Relaxed structures from a DFT study of Mo on Nb's site at the top of the slip by 1/2[1-11] on (110) in Nb (Im-3m)

They can include metastable forms and reference structures, such as a clean host or a free molecule. Learned potentials proposed many of the starting structures, and made any amorphous part.

A guest at one site (MoNb107), relaxed in r2SCAN with the slip held:
108
Lattice="7.6295 -5.3949 0 1.9074 10.7897 0 -1.4305 0 21.1812" pbc="T T T"
Nb 5.721 -4.045 1.078
Nb 1.911 -1.351 1.078
Nb 7.631 -1.352 1.084
Nb 4.769 -1.349 1.079
Nb 0.959 1.346 1.076
Nb 3.817 1.349 1.09
Nb 6.674 1.349 1.091
Nb 2.861 4.046 1.093
Nb 8.582 4.045 1.077
Nb 5.718 4.052 1.093
Nb 1.906 6.743 1.086
Nb 4.765 6.747 1.081
Nb 3.814 -2.697 3.422
Nb 6.686 -2.7 3.421
Nb 0.002 -0.002 3.411
Nb 2.865 0.002 3.424
Nb 5.726 -0.003 3.436
Nb 1.909 2.695 3.433
Nb 4.768 2.699 3.442
Nb 7.628 2.7 3.432
Nb 0.952 5.395 3.429
Nb 3.808 5.399 3.439
Nb 6.675 5.393 3.423
Nb 2.852 8.093 3.424
Nb 5.717 -4.048 5.723
Nb 7.636 -1.354 5.744
Nb 1.916 -1.35 5.729
Nb 1.898 6.752 5.749
Nb 4.777 -1.359 5.753
Nb 0.952 1.34 5.753
Nb 6.675 1.336 5.758
Nb 3.822 1.35 5.76
Nb 5.715 4.045 5.76
Nb 2.859 4.06 5.762
Nb 8.586 4.056 5.753
Nb 4.76 6.751 5.757
Mo 0.005 0.007 8.027
Nb 6.707 -2.817 8.078
Nb 3.814 -2.704 8.084
Nb 5.717 -0.074 8.1
Nb 2.834 0.026 8.067
Nb 1.928 2.73 8.095
Nb 4.767 2.693 8.107
Nb 7.611 2.671 8.096
Nb 0.952 5.399 8.106
Nb 6.705 5.363 8.065
Nb 3.815 5.464 8.102
Nb 2.829 8.216 8.082
Nb 1.397 -0.017 10.542
Nb 8.147 5.399 10.537
Nb 5.248 -2.662 10.566
Nb 4.261 0.013 10.577
Nb 7.137 0.036 10.595
Nb 0.468 2.721 10.583
Nb 3.331 2.682 10.601
Nb 6.2 2.723 10.6
Nb 2.397 5.354 10.598
Nb 5.275 5.399 10.575
Nb 1.439 8.051 10.586
Nb 4.292 8.064 10.567
Nb 3.334 -1.354 12.928
Nb 6.189 -1.337 12.928
Nb 2.374 1.338 12.926
Nb -0.48 1.354 12.91
Nb 5.238 1.354 12.941
Nb 1.426 4.042 12.926
Nb 4.297 4.045 12.94
Nb 7.163 4.057 12.919
Nb 0.48 6.745 12.925
Nb 3.348 6.733 12.927
Nb 6.205 6.751 12.924
Nb 2.388 9.433 12.911
Nb 5.247 -2.696 15.238
Nb 1.43 0 15.237
Nb 4.287 0.003 15.25
Nb 7.149 0.001 15.249
Nb 0.478 2.698 15.242
Nb 2.387 5.393 15.249
Nb 5.249 5.393 15.247
Nb 8.108 5.394 15.234
Nb 1.43 8.091 15.238
Nb 4.291 8.091 15.239
Nb 3.338 2.697 15.257
Nb 6.197 2.698 15.253
Nb 3.336 -1.347 17.587
Nb 6.2 -1.349 17.591
Nb -0.476 1.347 17.582
Nb 2.382 1.352 17.593
Nb 5.245 1.35 17.602
Nb 1.43 4.047 17.595
Nb 4.29 4.047 17.6
Nb 7.154 4.043 17.588
Nb 0.478 6.741 17.59
Nb 3.338 6.744 17.589
Nb 6.201 6.743 17.584
Nb 2.385 9.44 17.579
Nb 5.246 -2.7 19.921
Nb 1.432 -0.001 19.922
Nb 4.292 0.002 19.932
Nb 7.149 0 19.932
Nb 0.477 2.696 19.928
Nb 3.337 2.7 19.937
Nb 6.197 2.699 19.932
Nb 2.382 5.395 19.933
Nb 5.246 5.396 19.927
Nb 8.109 5.393 19.918
Nb 1.431 8.093 19.923
Nb 4.294 8.093 19.919

A guest at one site (MoNb107), relaxed in r2SCAN with the slip held:
108
Lattice="7.6295 -5.3949 0 1.9074 10.7897 0 -1.4305 0 21.1812" pbc="T T T"
Nb 5.725 -4.052 1.086
Nb 7.637 -1.35 1.086
Nb 1.901 -1.346 1.086
Nb 4.769 -1.35 1.076
Nb 0.954 1.348 1.086
Nb 6.675 1.345 1.089
Nb 3.812 1.354 1.087
Nb 2.859 4.044 1.09
Nb 5.721 4.046 1.085
Nb 8.584 4.049 1.089
Nb 1.907 6.744 1.084
Nb 4.769 6.748 1.089
Nb 3.814 -2.695 3.434
Nb 6.666 -2.695 3.415
Nb 2.871 -0.004 3.414
Nb 5.723 -0.002 3.434
Nb 4.772 2.697 3.43
Nb 7.632 2.699 3.428
Nb 0.953 5.395 3.431
Nb 3.812 5.393 3.428
Nb 6.672 5.396 3.429
Nb 2.862 8.094 3.43
Nb 0.016 0.024 3.463
Nb 1.892 2.673 3.464
Nb 5.757 -4.05 5.737
Nb 7.644 -1.395 5.74
Nb 1.894 -1.302 5.74
Nb 4.769 -1.349 5.744
Mo 0.954 1.348 5.739
Nb 6.674 1.343 5.74
Nb 3.78 1.351 5.736
Nb 5.721 4.046 5.745
Nb 8.576 4.036 5.739
Nb 2.868 4.056 5.74
Nb 1.907 6.745 5.744
Nb 4.77 6.749 5.74
Nb 0.014 0.024 8.039
Nb 1.894 2.675 8.041
Nb 3.807 -2.697 8.075
Nb 6.664 -2.694 8.089
Nb 2.874 -0.003 8.09
Nb 5.73 -0.001 8.075
Nb 4.77 2.691 8.08
Nb 7.633 2.702 8.084
Nb 0.953 5.388 8.08
Nb 3.811 5.39 8.084
Nb 6.673 5.4 8.08
Nb 2.86 8.1 8.081
Nb 5.237 -2.699 10.588
Nb 1.432 0.002 10.572
Nb 4.299 0.002 10.589
Nb 7.153 0.001 10.582
Nb 0.477 2.695 10.571
Nb 3.334 2.696 10.567
Nb 6.202 2.699 10.582
Nb 2.38 5.394 10.585
Nb 5.241 5.394 10.583
Nb 8.111 5.396 10.566
Nb 1.434 8.093 10.586
Nb 4.29 8.092 10.582
Nb 6.2 -1.351 12.929
Nb 3.336 -1.346 12.93
Nb -0.475 1.346 12.924
Nb 2.382 1.352 12.924
Nb 5.244 1.351 12.927
Nb 1.431 4.044 12.926
Nb 4.291 4.046 12.927
Nb 7.154 4.046 12.925
Nb 0.477 6.742 12.931
Nb 3.337 6.744 12.93
Nb 6.2 6.743 12.927
Nb 2.383 9.443 12.926
Nb 5.246 -2.698 15.244
Nb 1.43 0.001 15.244
Nb 4.29 0 15.246
Nb 7.153 -0.001 15.247
Nb 0.477 2.698 15.246
Nb 3.338 2.699 15.245
Nb 6.199 2.696 15.247
Nb 2.386 5.395 15.248
Nb 5.246 5.395 15.245
Nb 8.105 5.395 15.246
Nb 1.43 8.092 15.246
Nb 4.292 8.093 15.248
Nb 6.2 -1.351 17.592
Nb 3.338 -1.348 17.591
Nb -0.477 1.349 17.592
Nb 2.382 1.35 17.593
Nb 5.246 1.349 17.593
Nb 1.432 4.047 17.592
Nb 4.292 4.046 17.592
Nb 7.152 4.044 17.592
Nb 0.477 6.744 17.592
Nb 3.337 6.743 17.594
Nb 6.201 6.742 17.592
Nb 2.383 9.443 17.592
Nb 5.245 -2.697 19.934
Nb 1.431 0 19.934
Nb 4.293 0.001 19.924
Nb 7.152 -0.001 19.931
Nb 0.479 2.7 19.929
Nb 3.338 2.697 19.931
Nb 6.199 2.697 19.932
Nb 2.384 5.395 19.932
Nb 5.245 5.396 19.931
Nb 8.105 5.393 19.928
Nb 1.43 8.094 19.931
Nb 4.291 8.091 19.924

A guest at one site (MoNb107), relaxed in r2SCAN with the slip held:
108
Lattice="7.6295 -5.3949 0 1.9074 10.7897 0 -1.4305 0 21.1812" pbc="T T T"
Nb 5.713 -4.042 1.073
Nb 1.917 -1.354 1.074
Nb 4.769 -1.35 1.089
Nb 7.629 -1.35 1.087
Nb 0.939 1.326 1.124
Nb 3.816 1.348 1.088
Nb 6.677 1.35 1.085
Nb 2.859 4.045 1.085
Nb 5.721 4.047 1.087
Nb 8.598 4.068 1.124
Nb 1.908 6.745 1.087
Nb 4.768 6.744 1.089
Nb 3.815 -2.698 3.421
Nb 6.69 -2.744 3.422
Mo 0 0.001 3.421
Nb 2.817 -0.001 3.421
Nb 5.717 -0.009 3.424
Nb 1.917 2.71 3.424
Nb 4.769 2.697 3.424
Nb 7.62 2.685 3.423
Nb 0.954 5.394 3.423
Nb 3.82 5.404 3.423
Nb 6.72 5.396 3.421
Nb 2.847 8.139 3.422
Nb 5.714 -4.038 5.744
Nb 1.916 -1.356 5.744
Nb 4.769 -1.35 5.729
Nb 7.63 -1.349 5.733
Nb 0.94 1.326 5.699
Nb 3.816 1.347 5.733
Nb 6.677 1.351 5.736
Nb 2.859 4.045 5.737
Nb 5.721 4.048 5.733
Nb 8.597 4.068 5.698
Nb 1.907 6.744 5.732
Nb 4.768 6.745 5.729
Nb 3.814 -2.698 8.083
Nb 6.685 -2.697 8.079
Nb 0.001 0 8.076
Nb 2.857 0.001 8.078
Nb 5.721 -0.002 8.077
Nb 1.907 2.696 8.076
Nb 4.769 2.698 8.08
Nb 7.631 2.699 8.075
Nb 0.953 5.395 8.081
Nb 3.815 5.397 8.076
Nb 6.68 5.394 8.077
Nb 2.852 8.092 8.079
Nb 5.246 -2.697 10.582
Nb 1.43 -0.001 10.581
Nb 4.292 0.001 10.582
Nb 7.152 0 10.583
Nb 0.478 2.698 10.58
Nb 3.338 2.697 10.582
Nb 6.199 2.697 10.582
Nb 2.385 5.395 10.583
Nb 5.245 5.395 10.582
Nb 8.107 5.395 10.581
Nb 1.428 8.092 10.58
Nb 4.292 8.092 10.582
Nb 3.338 -1.349 12.93
Nb 6.199 -1.349 12.93
Nb -0.477 1.349 12.929
Nb 2.385 1.348 12.929
Nb 5.245 1.348 12.931
Nb 1.431 4.046 12.93
Nb 4.291 4.046 12.93
Nb 7.152 4.047 12.93
Nb 0.477 6.744 12.929
Nb 3.339 6.744 12.93
Nb 6.199 6.744 12.93
Nb 2.384 9.441 12.928
Nb 5.246 -2.699 15.249
Nb 1.43 0.001 15.249
Nb 7.152 0 15.249
Nb 0.477 2.697 15.249
Nb 3.338 2.697 15.249
Nb 6.199 2.697 15.249
Nb 2.384 5.395 15.25
Nb 5.246 5.394 15.249
Nb 8.107 5.395 15.249
Nb 1.429 8.094 15.249
Nb 4.291 8.093 15.248
Nb 4.292 0 15.25
Nb 3.339 -1.348 17.591
Nb 6.2 -1.349 17.596
Nb 2.384 1.348 17.596
Nb 5.246 1.349 17.597
Nb -0.476 1.35 17.595
Nb 1.431 4.046 17.597
Nb 4.291 4.046 17.596
Nb 7.152 4.045 17.595
Nb 0.477 6.744 17.596
Nb 3.336 6.743 17.591
Nb 6.199 6.743 17.598
Nb 2.384 9.441 17.598
Nb 5.253 -2.7 19.933
Nb 1.426 0.006 19.933
Nb 4.291 -0.002 19.935
Nb 7.153 0 19.932
Nb 0.475 2.695 19.937
Nb 3.338 2.697 19.932
Nb 6.2 2.7 19.937
Nb 2.385 5.397 19.935
Nb 5.249 5.389 19.933
Nb 8.106 5.395 19.935
Nb 1.424 8.095 19.933
Nb 4.292 8.092 19.925

A guest at one site (MoNb107), relaxed in r2SCAN with the slip held:
108
Lattice="7.6295 -5.3949 0 1.9074 10.7897 0 -1.4305 0 21.1812" pbc="T T T"
Nb 5.773 -4.045 1.079
Nb 7.645 -1.396 1.08
Nb 1.893 -1.301 1.08
Nb 4.769 -1.349 1.08
Mo 0.954 1.349 1.081
Nb 3.764 1.348 1.08
Nb 6.668 1.34 1.08
Nb 5.721 4.046 1.08
Nb 8.573 4.032 1.079
Nb 2.871 4.061 1.081
Nb 1.907 6.744 1.08
Nb 4.775 6.752 1.079
Nb 3.815 -2.698 3.412
Nb 6.668 -2.692 3.428
Nb 0.015 0.021 3.378
Nb 2.869 -0.005 3.429
Nb 5.721 0 3.412
Nb 1.893 2.677 3.379
Nb 4.769 2.696 3.416
Nb 7.631 2.699 3.418
Nb 0.952 5.395 3.416
Nb 3.814 5.394 3.419
Nb 6.675 5.394 3.415
Nb 2.862 8.093 3.416
Nb 5.727 -4.052 5.733
Nb 7.637 -1.35 5.734
Nb 1.9 -1.347 5.734
Nb 4.768 -1.349 5.738
Nb 0.954 1.349 5.73
Nb 6.675 1.346 5.731
Nb 3.81 1.354 5.733
Nb 2.86 4.044 5.73
Nb 5.722 4.046 5.734
Nb 8.585 4.048 5.73
Nb 1.908 6.744 5.734
Nb 4.769 6.746 5.731
Nb 3.814 -2.698 8.084
Nb 6.678 -2.699 8.078
Nb -0.001 -0.001 8.081
Nb 2.86 0.001 8.077
Nb 5.723 -0.002 8.085
Nb 1.908 2.7 8.082
Nb 4.769 2.698 8.08
Nb 7.629 2.697 8.08
Nb 0.954 5.396 8.081
Nb 3.815 5.395 8.08
Nb 6.676 5.394 8.079
Nb 2.86 8.093 8.08
Nb 5.246 -2.697 10.583
Nb 1.43 0 10.583
Nb 4.29 0 10.584
Nb 7.153 0 10.585
Nb 0.476 2.697 10.585
Nb 3.338 2.698 10.584
Nb 6.199 2.697 10.584
Nb 2.386 5.395 10.586
Nb 5.246 5.396 10.583
Nb 8.106 5.394 10.585
Nb 1.43 8.091 10.585
Nb 4.292 8.093 10.585
Nb 3.338 -1.348 12.931
Nb 6.199 -1.349 12.933
Nb -0.476 1.349 12.932
Nb 2.383 1.349 12.932
Nb 5.245 1.349 12.933
Nb 1.431 4.046 12.933
Nb 4.292 4.046 12.932
Nb 7.153 4.046 12.932
Nb 0.477 6.743 12.932
Nb 3.338 6.743 12.933
Nb 6.201 6.743 12.932
Nb 2.383 9.442 12.933
Nb 4.292 0.001 15.247
Nb 4.291 8.091 15.247
Nb 5.245 -2.697 15.255
Nb 1.43 -0.001 15.255
Nb 7.153 0 15.253
Nb 0.478 2.698 15.252
Nb 3.338 2.698 15.253
Nb 6.199 2.698 15.253
Nb 2.384 5.395 15.254
Nb 5.246 5.395 15.252
Nb 8.106 5.394 15.251
Nb 1.43 8.092 15.253
Nb 3.338 -1.348 17.59
Nb 6.207 -1.35 17.598
Nb -0.477 1.348 17.6
Nb 5.243 1.347 17.6
Nb 2.38 1.355 17.599
Nb 1.429 4.043 17.602
Nb 4.291 4.046 17.596
Nb 7.153 4.049 17.601
Nb 0.477 6.743 17.597
Nb 3.34 6.747 17.6
Nb 6.203 6.737 17.597
Nb 2.377 9.442 17.598
Nb 5.236 -2.692 19.918
Nb 1.44 -0.007 19.92
Nb 4.291 0 19.938
Nb 7.151 0 19.934
Nb 3.339 2.697 19.935
Nb 6.2 2.699 19.93
Nb 2.382 5.394 19.931
Nb 5.245 5.396 19.933
Nb 1.431 8.092 19.934
Nb 4.292 8.092 19.937
Nb 0.461 2.675 19.972
Nb 8.122 5.417 19.972

A guest at one site (MoNb107), relaxed in r2SCAN with the slip held:
108
Lattice="7.6295 -5.3949 0 1.9074 10.7897 0 -1.4305 0 21.1812" pbc="T T T"
Nb 1.923 -1.327 1.036
Nb 3.799 1.326 1.036
Nb 5.723 -4.046 1.069
Nb 4.779 -1.355 1.087
Nb 7.63 -1.348 1.07
Nb 6.676 1.348 1.072
Nb 0.944 1.356 1.087
Nb 2.859 4.045 1.072
Nb 5.72 4.045 1.075
Nb 8.582 4.047 1.071
Nb 1.908 6.745 1.075
Nb 4.77 6.744 1.072
Nb 3.808 -2.697 3.416
Nb 6.676 -2.697 3.425
Nb 0.004 -0.005 3.416
Nb 2.862 0 3.415
Nb 5.718 0.006 3.416
Nb 1.914 2.696 3.416
Nb 4.767 2.695 3.412
Nb 7.63 2.698 3.418
Nb 0.952 5.393 3.415
Nb 3.815 5.395 3.417
Nb 6.677 5.397 3.414
Nb 2.862 8.095 3.412
Nb 5.722 -4.047 5.74
Nb 1.907 -1.35 5.736
Nb 4.768 -1.349 5.732
Nb 7.63 -1.347 5.741
Nb 0.954 1.349 5.733
Nb 3.816 1.35 5.736
Nb 6.675 1.349 5.735
Nb 2.861 4.045 5.735
Nb 5.721 4.046 5.734
Nb 8.584 4.047 5.735
Nb 1.908 6.744 5.734
Nb 4.768 6.744 5.734
Nb 3.814 -2.697 8.083
Nb 6.676 -2.697 8.084
Nb 0.001 0.001 8.083
Nb 2.861 0 8.084
Nb 5.721 0 8.084
Nb 1.908 2.697 8.084
Nb 4.77 2.698 8.083
Nb 7.629 2.698 8.083
Nb 0.954 5.394 8.084
Nb 3.815 5.394 8.084
Nb 6.675 5.396 8.083
Nb 2.86 8.092 8.084
Nb 5.245 -2.698 10.587
Nb 1.43 0 10.587
Nb 4.291 -0.001 10.588
Nb 7.153 -0.001 10.588
Nb 0.477 2.697 10.588
Nb 3.339 2.698 10.587
Nb 6.199 2.697 10.587
Nb 2.384 5.396 10.587
Nb 5.245 5.395 10.587
Nb 8.108 5.394 10.587
Nb 1.429 8.092 10.587
Nb 4.291 8.093 10.587
Nb 3.337 -1.349 12.938
Nb 6.2 -1.348 12.931
Nb -0.476 1.349 12.939
Nb 5.244 1.348 12.936
Nb 2.385 1.35 12.935
Nb 1.431 4.045 12.936
Nb 4.291 4.046 12.937
Nb 7.153 4.046 12.936
Nb 0.478 6.744 12.937
Nb 3.338 6.745 12.936
Nb 6.198 6.742 12.93
Nb 2.383 9.44 12.935
Nb 5.245 -2.698 15.246
Nb 1.43 0 15.256
Nb 4.287 0.005 15.255
Nb 7.152 -0.002 15.257
Nb 0.484 2.697 15.255
Nb 3.337 2.695 15.259
Nb 6.199 2.697 15.253
Nb 2.384 5.395 15.254
Nb 5.247 5.396 15.256
Nb 8.11 5.389 15.254
Nb 1.432 8.095 15.258
Nb 4.285 8.094 15.254
Nb 3.348 -1.356 17.584
Nb 6.198 -1.349 17.602
Nb 2.368 1.327 17.635
Nb 5.246 1.348 17.599
Nb -0.487 1.355 17.584
Nb 1.429 4.046 17.599
Nb 4.291 4.044 17.596
Nb 7.152 4.047 17.599
Nb 0.479 6.745 17.596
Nb 3.34 6.744 17.599
Nb 6.199 6.743 17.601
Nb 2.4 9.464 17.635
Nb 5.245 -2.697 19.926
Mo 1.431 0 19.926
Nb 4.241 -0.002 19.925
Nb 7.146 -0.008 19.926
Nb 0.492 2.65 19.927
Nb 3.348 2.711 19.927
Nb 6.199 2.697 19.926
Nb 2.384 5.395 19.926
Nb 5.252 5.403 19.926
Nb 8.157 5.396 19.927
Nb 1.42 8.079 19.925
Nb 4.277 8.139 19.925
